Relaxed surfaces of V2Mn3O8 (P4332)

Miller indices refer to the conventional cell with roughly a = 8.6 Å. A slab's termination, or an adsorbate's site, needn't be the most stable one. Unless it was free, the lattice is the bulk crystal's, which may come from another functional.

A (100) slab (24 Mn, 64 O and 16 V atoms, net moment 1.8 μB), relaxed in r2SCAN+U with the first 57 atoms held:
104
Lattice="8.5166 0 0 0 8.5166 0 0 0 31.6435" pbc="T T F"
O 1.18 1.265 11.518
Mn 5.48 3.351 11.53
O 3.394 7.567 11.543
O 3.251 3.252 11.575
O 1.05 5.115 11.632
O 7.559 3.191 11.733
Mn 3.175 5.492 11.681
V 4.351 0.101 12.506
V 0.093 4.157 12.687
O 3.301 1.067 13.459
Mn 7.433 7.283 13.511
O 7.509 1.006 13.618
O 7.652 5.208 13.649
O 5.308 7.66 13.561
Mn 1.221 0.908 13.662
O 5.438 2.993 13.674
O 1.123 3.137 13.706
Mn 3.362 3.212 13.813
O 2.986 5.338 13.763
O 1.062 7.345 13.865
V 6.489 2.036 14.637
V 2.028 6.295 14.818
O 7.455 3.087 15.591
Mn 5.154 7.471 15.643
O 5.531 1.079 15.692
O 7.394 7.395 15.749
O 0.864 0.949 15.806
Mn 7.295 5.166 15.793
O 1.008 5.265 15.838
O 3.078 7.252 15.781
Mn 1.083 3.025 15.944
O 3.209 3.401 15.895
O 5.216 5.326 15.996
V 8.424 8.415 16.769
V 4.166 4.36 16.95
O 0.958 7.449 17.722
O 7.467 0.857 17.824
Mn 5.342 1.233 17.774
O 5.122 3.309 17.912
O 7.337 5.523 17.937
O 5.266 7.51 17.881
Mn 3.037 7.609 17.925
O 1.272 3.179 18.026
O 3.136 5.38 17.969
O 3.196 1.171 18.128
Mn 0.896 5.304 18.076
V 6.286 6.48 18.9
V 2.231 2.222 19.081
Mn 7.621 1.046 19.906
O 5.32 5.43 19.854
O 5.381 1.122 20.012
O 1.18 1.265 20.044
O 7.244 7.437 19.955
O 3.251 3.252 20.101
Mn 5.48 3.351 20.056
O 3.394 7.567 20.069
O 1.05 5.115 20.157
O 0.699 0.589 7.205
O 3.189 3.436 7.327
O 5.089 5.341 7.612
Mn 1.9 2.056 7.696
V 4.159 4.333 8.431
V 8.461 8.177 8.415
O 7.555 6.201 9.084
O 1.277 7.326 9.177
O 7.43 0.751 9.314
Mn 5.369 1.225 9.324
O 3.09 1.178 9.437
O 5.164 3.193 9.374
O 5.215 7.682 9.397
O 1.258 3.14 9.491
Mn 0.897 5.266 9.549
O 3.07 5.366 9.492
Mn 3.208 7.499 9.454
V 6.335 6.633 10.231
V 2.224 2.224 10.566
O 5.465 5.408 11.059
Mn 7.613 1.062 11.385
O 5.348 1.149 11.499
O 7.201 7.491 11.456
O 7.544 3.149 20.221
Mn 3.17 5.515 20.287
V 4.316 0.139 21.029
V 0.116 4.097 21.169
O 3.25 1.084 22.012
Mn 1.171 0.961 22.141
O 1.137 3.097 22.15
O 7.683 5.153 22.125
Mn 7.418 7.271 22.144
O 5.263 7.704 22.062
O 7.557 1 22.253
O 5.354 2.926 22.28
Mn 3.284 3.218 22.265
O 2.96 5.275 22.376
O 1.078 7.475 22.579
V 6.472 2.018 23.268
V 2.077 6.352 23.467
O 6.815 6.707 24.13
Mn 5.131 7.598 24.137
O 7.337 3.13 24.222
Mn 7.648 5.042 24.153
O 5.628 0.994 24.298
O 3.246 7.164 24.392
O 1.033 5.461 24.458

A (210) slab (36 Mn, 96 O and 24 V atoms), relaxed in r2SCAN+U with the first 74 atoms held:
156
Lattice="8.5166 0 0 0 19.0479 0 0 0 28.397" pbc="T T F"
O 7.66 9.025 11.719
O 0.949 14.004 11.737
Mn 1.233 18.497 11.69
O 3.309 18.755 11.715
O 5.265 13.89 11.83
O 7.51 18.612 11.751
O 1.265 4.187 11.856
O 5.115 4.354 11.9
O 2.993 8.96 11.879
Mn 3.025 13.87 11.959
V 8.415 15.291 12.17
V 4.157 5.682 12.415
Mn 7.283 7.103 12.626
O 7.252 12.013 12.706
O 0.857 16.619 12.685
O 5.523 16.786 12.729
O 3.252 2.36 12.834
O 5.208 6.968 12.848
O 1.006 7.083 12.755
O 7.567 2.218 12.87
Mn 5.492 2.475 12.895
O 3.401 11.947 12.866
V 6.48 18.156 13.119
V 2.036 8.451 13.21
O 5.43 0.399 13.54
Mn 7.471 10.095 13.512
O 7.449 14.778 13.493
O 1.122 0.416 13.708
O 1.079 9.78 13.724
Mn 3.351 0.347 13.792
Mn 0.908 5.109 13.792
O 3.137 5.217 13.788
Mn 5.304 14.992 13.781
O 7.345 5.342 13.902
O 5.326 10.198 13.855
O 3.179 14.633 13.905
V 0.101 1.793 14.159
V 4.36 11.564 14.238
O 1.067 3.159 14.542
O 3.087 8.014 14.495
O 7.437 17.772 14.492
O 7.395 8.14 14.609
Mn 5.166 8.248 14.605
Mn 7.609 13.01 14.605
Mn 1.046 17.413 14.616
O 5.338 3.576 14.673
O 5.38 12.941 14.689
Mn 3.212 3.262 14.885
O 1.171 12.958 14.857
O 3.191 17.626 14.904
V 6.295 4.906 15.187
V 2.222 14.248 15.278
O 7.66 1.409 15.531
O 0.949 6.388 15.549
Mn 1.233 10.881 15.502
O 3.309 11.139 15.527
O 5.265 6.274 15.642
O 7.51 10.996 15.563
O 2.993 1.344 15.691
O 1.265 15.619 15.668
O 5.115 15.786 15.712
Mn 3.025 6.254 15.771
V 8.415 7.675 15.982
V 4.157 17.114 16.227
Mn 7.283 18.535 16.438
O 7.252 4.397 16.518
O 0.857 9.003 16.497
O 5.523 9.17 16.541
O 3.252 13.792 16.646
O 1.006 18.515 16.567
O 3.401 4.331 16.678
O 7.567 13.65 16.682
Mn 5.492 13.907 16.707
O 5.208 18.401 16.66
O 3.14 13.409 7.416
O 7.311 6.865 8.022
O 2.614 16.447 7.997
O 4.897 11.548 8.211
V 4.124 13.021 8.599
O 5.296 14.385 8.938
O 0.7 14.636 8.922
O 5.516 5.152 9.011
Mn 7.244 14.487 8.964
O 3.562 0.455 9.132
O 7.736 9.702 9.051
Mn 5.769 10.025 9.112
V 6.383 6.605 9.282
V 1.819 16.01 9.29
O 5.218 8.044 9.472
Mn 4.944 3.578 9.945
O 1.297 8.005 9.941
O 0.854 17.434 9.858
Mn 7.431 17.544 9.946
Mn 0.969 12.778 9.971
O 5.461 17.772 9.967
O 3.022 3.129 10.126
Mn 3.35 7.915 10.097
O 3.059 12.703 10.075
O 7.367 12.767 10.098
V 0.201 9.343 10.337
V 4.429 0.113 10.402
O 2.984 15.568 10.548
O 1.177 10.761 10.587
Mn 5.008 15.768 10.55
O 5.547 1.626 10.697
O 7.475 6.33 10.693
Mn 0.985 6.083 10.819
O 7.327 15.669 10.819
O 5.329 11.115 10.931
O 1.009 1.504 11.008
Mn 7.551 1.511 10.966
O 3.165 6.134 11.081
Mn 3.231 10.885 11.128
V 6.267 12.477 11.392
V 2.143 2.766 11.477
V 6.401 10.59 16.92
V 2.009 0.879 17.005
Mn 7.49 2.472 17.269
O 7.423 7.223 17.316
Mn 3.292 11.845 17.431
O 5.268 11.853 17.389
O 1.071 2.242 17.467
Mn 5.243 7.273 17.578
O 3.069 16.736 17.578
O 3.216 7.026 17.704
O 1.289 11.73 17.7
O 5.435 2.596 17.81
Mn 0.749 16.637 17.847
O 7.242 16.836 17.849
V 0.171 13.243 17.995
V 4.459 4.014 18.06
O 3.109 0.59 18.299
O 7.318 0.654 18.323
Mn 7.608 5.441 18.3
O 7.28 10.228 18.271
Mn 5.227 0.578 18.426
O 1.203 14.632 18.43
O 5.555 5.351 18.456
Mn 0.686 9.779 18.452
Mn 3.172 14.861 18.451
O 5.113 14.97 18.539
O 0.959 5.312 18.925
V 2.125 6.752 19.114
V 6.078 16.394 19.107
Mn 1.511 3.332 19.285
O 3.477 3.655 19.346
O 7.82 12.902 19.265
O 1.258 8.205 19.386
Mn 2.986 17.917 19.433
O 4.958 17.768 19.475
O 1.038 18.019 19.458
V 8.382 0.335 19.798
O 0.639 1.808 20.186
O 3.053 6.491 20.375
O 6.873 15.958 20.4
O 7.399 18.995 20.981

A (100) slab (24 Mn, 64 O and 16 V atoms, net moment 1.7 μB), relaxed in r2SCAN+U with the first 59 atoms held:
104
Lattice="8.5166 0 0 0 8.5166 0 0 0 31.7002" pbc="T T F"
O 5.381 1.122 11.543
O 7.244 7.437 11.486
O 1.18 1.265 11.575
O 3.251 3.252 11.631
Mn 5.48 3.351 11.587
O 3.394 7.567 11.6
O 1.05 5.115 11.688
Mn 3.175 5.492 11.738
O 7.559 3.191 11.79
V 4.351 0.101 12.562
V 0.093 4.157 12.743
O 3.301 1.067 13.516
Mn 7.433 7.283 13.568
O 5.308 7.66 13.617
Mn 1.221 0.908 13.719
O 7.509 1.006 13.674
O 5.438 2.993 13.731
O 7.652 5.208 13.706
O 1.123 3.137 13.763
O 2.986 5.338 13.82
Mn 3.362 3.212 13.869
O 1.062 7.345 13.921
V 6.489 2.036 14.694
V 2.028 6.295 14.875
O 7.455 3.087 15.647
O 5.531 1.079 15.749
Mn 5.154 7.471 15.699
O 3.078 7.252 15.838
O 7.394 7.395 15.806
O 0.864 0.949 15.863
Mn 7.295 5.166 15.85
O 1.008 5.265 15.894
Mn 1.083 3.025 16.001
O 3.209 3.401 15.951
O 5.216 5.326 16.053
V 8.424 8.415 16.825
V 4.166 4.36 17.006
Mn 5.342 1.233 17.831
O 0.958 7.449 17.779
O 7.467 0.857 17.88
O 5.266 7.51 17.937
O 5.122 3.309 17.969
O 3.136 5.38 18.026
O 7.337 5.523 17.994
Mn 3.037 7.609 17.982
O 1.272 3.179 18.083
Mn 0.896 5.304 18.132
O 3.196 1.171 18.184
V 6.286 6.48 18.957
V 2.231 2.222 19.138
O 5.32 5.43 19.91
Mn 7.621 1.046 19.962
O 7.244 7.437 20.012
O 5.381 1.122 20.069
O 1.18 1.265 20.101
Mn 5.48 3.351 20.113
O 3.394 7.567 20.126
O 3.251 3.252 20.157
O 1.05 5.115 20.214
O 7.479 7.641 6.975
O 0.791 0.934 7.085
O 3.043 3.591 7.198
O 4.898 5.287 7.264
Mn 6.394 6.298 7.704
Mn 2.052 2.108 7.853
V 8.427 8.459 8.103
V 3.986 4.372 8.334
O 0.977 7.352 8.952
O 7.39 0.855 9.225
O 4.956 3.256 9.268
O 3.163 1.071 9.351
Mn 5.317 1.171 9.368
O 3.023 5.461 9.414
O 7.302 5.547 9.434
O 5.296 7.422 9.383
O 1.363 3.176 9.47
Mn 2.996 7.549 9.504
Mn 0.845 5.179 9.596
V 6.277 6.462 10.488
V 2.285 2.181 10.645
Mn 7.661 1.059 11.339
O 5.301 5.401 11.411
Mn 3.156 5.496 20.336
O 7.545 3.183 20.355
V 4.301 0.151 21.078
V 0.109 4.149 21.301
O 7.715 5.268 22.124
Mn 7.449 7.265 22.099
Mn 1.14 1.025 22.217
O 3.169 0.997 22.197
O 7.69 0.962 22.191
O 5.289 2.923 22.24
O 1.196 2.998 22.215
O 5.288 7.812 22.166
Mn 3.28 3.306 22.363
O 2.963 5.345 22.376
O 0.975 7.648 22.543
V 6.547 2.095 23.197
V 1.995 6.409 23.456
O 7.475 3.148 23.926
Mn 4.414 8.432 24.053
O 1.045 5.499 24.337
O 5.796 1.161 24.415
O 3.018 7.269 24.524

A (110) slab (24 Mn, 64 O and 16 V atoms), relaxed in r2SCAN+U with the first 42 atoms held:
104
Lattice="8.5166 0 0 0 12.0508 0 0 0 26.6317" pbc="T T F"
Mn 7.471 1.529 11.666
Mn 7.609 4.64 11.781
Mn 7.283 10.461 11.773
V 4.36 3.152 11.891
O 5.38 4.601 11.883
O 1.006 10.483 11.901
V 2.036 11.925 11.9
O 1.079 1.298 11.968
O 5.326 1.735 11.96
O 1.171 4.67 12.037
V 2.222 6.028 12.028
O 1.265 7.451 11.965
O 5.115 7.624 11.953
V 4.157 9.046 12.022
O 5.208 10.404 12.025
O 3.309 3.157 13.248
O 7.395 0.021 13.326
Mn 5.166 0.122 13.288
Mn 1.233 2.904 13.305
O 7.51 3.033 13.327
O 3.087 11.917 13.257
O 7.567 5.904 13.549
O 3.252 6.028 13.47
Mn 5.492 6.157 13.492
Mn 0.908 8.939 13.51
O 3.137 9.04 13.471
O 7.345 9.195 13.54
V 8.415 0.015 14.776
O 0.857 1.437 14.844
O 5.523 1.61 14.832
V 6.48 3.033 14.769
O 5.43 4.391 14.76
O 1.067 7.326 14.837
O 5.338 7.763 14.83
O 0.949 10.708 14.772
O 1.122 4.46 14.915
V 0.101 5.909 14.907
V 6.295 9.187 14.897
O 5.265 10.629 14.896
Mn 3.351 4.421 15.016
Mn 3.025 10.651 15.025
Mn 3.212 7.532 15.131
O 7.062 8.81 7.233
Mn 0.402 9.188 7.495
O 7.586 11.761 7.512
Mn 5.623 0.201 7.781
O 2.907 2.89 7.83
Mn 0.946 3.195 7.802
O 7.769 4.419 7.76
O 3.658 0.236 7.909
O 6.093 2.165 8.01
O 0.85 7.558 8.543
O 0.91 1.346 8.724
V 6.276 8.976 8.75
O 5.312 10.405 8.711
V 6.583 3.56 8.769
V 0.049 5.987 8.812
O 1.222 10.522 8.76
V 0.067 11.926 8.845
O 1.405 4.906 8.872
O 5.252 7.678 8.932
Mn 3.079 1.54 9.05
Mn 3.309 4.514 9.047
O 5.286 4.656 8.972
Mn 3.334 10.62 9.087
O 7.46 9.148 10.053
O 7.486 5.985 10.162
O 7.328 3.126 10.277
O 7.614 12.002 10.274
Mn 5.329 6.28 10.359
Mn 1.044 8.729 10.352
O 2.968 0.101 10.469
O 3.413 2.94 10.465
O 3.161 9.181 10.622
O 3.224 5.944 10.663
O 7.427 3.073 16.215
O 7.556 5.937 16.21
O 7.438 12.01 16.167
Mn 1.007 2.968 16.424
O 7.219 9.002 16.36
Mn 5.355 0.273 16.45
O 3.519 9.151 16.531
O 3.061 2.955 16.561
O 2.955 6.015 16.577
O 3.12 11.882 16.741
Mn 7.68 10.563 17.578
Mn 7.204 7.368 17.711
O 5.257 1.757 17.808
Mn 7.336 4.438 17.756
O 5.632 10.669 17.804
O 0.898 4.463 17.908
O 0.722 7.279 17.925
V 1.812 5.999 17.952
V 4.358 9.513 17.992
V 3.803 2.532 18.089
O 0.796 11.42 18.25
V 2.425 11.781 18.295
O 5.064 8.114 18.56
O 6.514 5.825 18.77
O 2.701 1.32 18.966
O 4.158 3.886 18.953
Mn 4.623 5.938 19.048
O 3.225 10.415 19.082
O 2.708 6.209 19.354

A (211) slab (36 Mn, 96 O and 24 V atoms), relaxed in r2SCAN+U with the first 63 atoms held:
156
Lattice="12.0443 0 0 0 14.7565 0 0 0 26.6819" pbc="T T F"
O 4.443 0.451 11.592
O 1.663 0.462 11.709
O 10.316 0.575 11.737
O 7.446 0.657 11.749
O 7.609 7.984 11.677
Mn 1.373 11.525 11.651
O 4.74 7.968 11.757
Mn 4.517 11.518 11.841
O 1.348 7.957 11.874
O 10.613 8.064 11.923
Mn 7.66 11.7 11.897
O 8.956 3.035 12.374
O 2.951 3.267 12.443
V 6.016 4.996 12.429
Mn 11.938 14.181 12.383
O 6.082 3.281 12.463
Mn 9.139 6.586 12.536
V 6.159 8.579 12.505
O 6.1 10.293 12.459
Mn 3.117 6.976 12.629
O 0.077 3.269 12.705
V 0.137 4.984 12.66
V 12.038 8.566 12.735
O 0.06 10.281 12.701
O 8.973 10.295 12.721
O 2.934 10.527 12.79
Mn 5.916 14.138 12.782
O 4.59 5.498 13.242
Mn 1.638 1.863 13.268
Mn 10.539 2.044 13.324
O 7.37 5.605 13.291
O 10.762 5.594 13.407
O 1.424 12.906 13.416
O 4.293 12.987 13.428
Mn 7.395 2.037 13.514
O 1.587 5.579 13.488
O 7.685 13.1 13.456
O 10.465 13.111 13.573
O 6.158 8.083 14.148
O 0.001 0.675 14.239
O 2.875 0.448 14.33
O 9.032 0.726 14.311
Mn 3.233 4.324 14.322
O 9.032 7.921 14.333
O 2.875 8.2 14.314
V 9.039 9.693 14.327
Mn 11.823 11.702 14.322
V 2.874 13.489 14.252
V 9.039 13.711 14.316
O 0.001 7.972 14.405
V 2.874 9.915 14.392
O 6.158 0.564 14.495
Mn 7.395 6.61 15.13
O 10.465 10.293 15.071
O 1.587 3.068 15.156
O 10.762 3.053 15.237
O 7.685 10.303 15.188
O 4.293 10.417 15.216
O 1.424 10.498 15.228
Mn 10.539 6.603 15.32
O 7.37 3.042 15.353
O 4.59 3.149 15.402
Mn 1.638 6.784 15.376
O 0.188 10.215 7.388
O 6.25 10.107 7.558
Mn 3.239 14.012 7.775
O 1.63 12.895 8.094
O 4.567 12.715 8.3
O 10.798 12.819 8.263
O 7.417 12.784 8.466
O 0.083 0.434 8.759
O 0.269 8.02 8.946
V 0.065 9.737 8.906
V 0.158 13.387 8.909
Mn 10.443 1.418 8.974
O 6.147 7.863 9.124
V 6.216 9.691 9.09
Mn 3.111 11.335 9.057
Mn 9.143 11.819 9.056
O 5.928 0.214 9.191
V 6.023 13.303 9.203
O 2.97 0.448 9.321
O 8.843 0.477 9.398
O 10.505 10.227 9.557
Mn 1.386 1.595 9.735
O 10.208 3.225 9.709
O 1.742 3.464 9.75
Mn 11.97 3.925 9.829
O 4.746 10.329 9.814
O 1.428 10.509 9.816
O 7.703 10.302 9.898
O 7.518 3.126 10.018
O 4.465 3.157 9.973
Mn 7.497 6.698 10.011
Mn 4.6 6.897 9.987
Mn 1.278 6.905 10.117
Mn 5.934 1.847 10.55
O 2.996 5.866 10.567
O 0.209 13.049 10.591
O 8.885 5.464 10.748
V 8.833 3.706 10.793
V 3.253 3.906 10.835
O 5.983 5.579 10.782
O 3.076 12.787 10.85
Mn 9.298 9.336 10.923
O 6.012 12.784 10.922
O 8.945 12.987 10.874
V 3.088 14.523 10.935
O 0.059 5.486 10.994
V 8.856 14.7 10.995
V 0.031 0.067 15.943
V 0.116 3.663 15.933
Mn 5.922 9.204 15.859
O 2.981 12.918 15.862
O 9.053 13.115 15.863
O 0.069 5.44 16.026
O 5.989 5.56 16.077
O 0.142 13.048 16.053
Mn 3.382 1.702 16.151
V 6.026 3.771 16.176
O 2.946 5.43 16.17
O 8.961 5.681 16.19
Mn 11.926 9.138 16.214
V 6.135 14.678 16.153
Mn 8.888 1.939 16.403
O 6.164 12.847 16.415
O 10.726 0.615 16.668
Mn 7.894 11.77 16.711
Mn 4.502 11.861 16.734
O 4.697 0.391 16.879
O 7.436 0.554 16.94
O 1.386 0.71 16.851
O 10.339 8.172 16.925
O 1.659 8.301 16.928
Mn 1.536 11.871 16.858
O 7.239 8.001 16.992
O 4.628 8.281 17.302
O 0.063 3.341 17.628
O 5.986 3.277 17.685
O 3.017 10.789 17.697
O 8.915 3.412 17.786
V 3.162 4.933 17.824
V 8.806 5.078 17.846
Mn 5.933 6.752 17.803
V 8.822 8.675 17.794
V 3.049 8.953 17.844
O 8.645 10.373 17.832
O 3.053 3.154 17.892
Mn 1.461 2.109 18.261
Mn 11.984 5.454 18.319
O 4.521 5.701 18.493
O 7.342 5.747 18.508
O 1.832 5.5 18.683
O 10.155 5.636 18.723
O 8.878 8.201 19.299
O 2.841 8.596 19.365
